Relaxed crystal structures

La2SbO2 (Cmce), relaxed in r2SCAN:
{"group": "Cmce", "cell": {"a": 14.142, "b": 5.8, "c": 11.481}, "sites": [["La", "16g", 0.3359, 0.2403, 0.1249], ["Sb", "8f", 0, 0.1756, 0.1039], ["O", "8d", 0.25, 0, 0], ["O", "8e", 0.25, -0.0159, 0.25]]}

La2AsO2 (Cmce), relaxed in r2SCAN:
{"group": "Cmce", "cell": {"a": 13.681, "b": 5.778, "c": 11.377}, "sites": [["La", "16g", 0.3397, 0.25, 0.1238], ["As", "8f", 0, 0.1501, 0.0862], ["O", "8d", 0.2525, 0, 0], ["O", "8e", 0.25, -0.0076, 0.25]]}

Y2AsO2 (Cmce), relaxed in r2SCAN:
{"group": "Cmce", "cell": {"a": 12.865, "b": 5.464, "c": 10.798}, "sites": [["Y", "16g", 0.336, 0.2598, 0.1233], ["As", "8f", 0, 0.1556, 0.0937], ["O", "8d", 0.2562, 0, 0], ["O", "8e", 0.25, 0.0043, 0.25]]}

Ac2SbO2 (Cmce), relaxed in r2SCAN:
{"group": "Cmce", "cell": {"a": 14.665, "b": 5.984, "c": 11.833}, "sites": [["Ac", "16g", 0.3375, 0.2392, 0.1251], ["Sb", "8f", 0, 0.1735, 0.102], ["O", "8d", 0.2487, 0, 0], ["O", "8e", 0.25, -0.0173, 0.25]]}

La2AsO2 (P-1), relaxed in r2SCAN:
{"group": "P-1", "cell": {"a": 5.799, "b": 5.823, "c": 6.975, "alpha": 76.25, "beta": 79.67, "gamma": 88.52}, "sites": [["La", "2i", 0.2854, 0.0369, 0.3263], ["La", "2i", 0.7941, 0.559, 0.314], ["As", "2i", 0.1603, 0.8713, 0.9438], ["O", "2i", -0.0023, 0.7418, 0.5026], ["O", "2i", 0.5029, 0.2595, 0.4891]]}

La2PO2 (P-1), relaxed in r2SCAN:
{"group": "P-1", "cell": {"a": 5.763, "b": 5.788, "c": 6.846, "alpha": 77.27, "beta": 78.54, "gamma": 88.93}, "sites": [["La", "2i", 0.29, 0.034, 0.3218], ["La", "2i", 0.7995, 0.5567, 0.3084], ["P", "2i", 0.146, 0.8874, 0.9398], ["O", "2i", -0.0025, 0.7409, 0.5029], ["O", "2i", 0.5035, 0.2597, 0.4889]]}

La2PO2 (Cmce), relaxed in r2SCAN:
{"group": "Cmce", "cell": {"a": 13.499, "b": 5.784, "c": 11.371}, "sites": [["La", "16g", 0.3408, 0.256, 0.1232], ["P", "8f", 0, 0.1344, 0.0758], ["O", "8d", 0.2543, 0, 0], ["O", "8e", 0.25, -0.0015, 0.25]]}

Ac2AsO2 (Cmce), relaxed in PBEsol:
{"group": "Cmce", "cell": {"a": 14.051, "b": 5.876, "c": 11.585}, "sites": [["Ac", "16g", 0.3422, 0.2455, 0.1243], ["As", "8f", 0, 0.1518, 0.0859], ["O", "8d", 0.2498, 0, 0], ["O", "8e", 0.25, -0.012, 0.25]]}
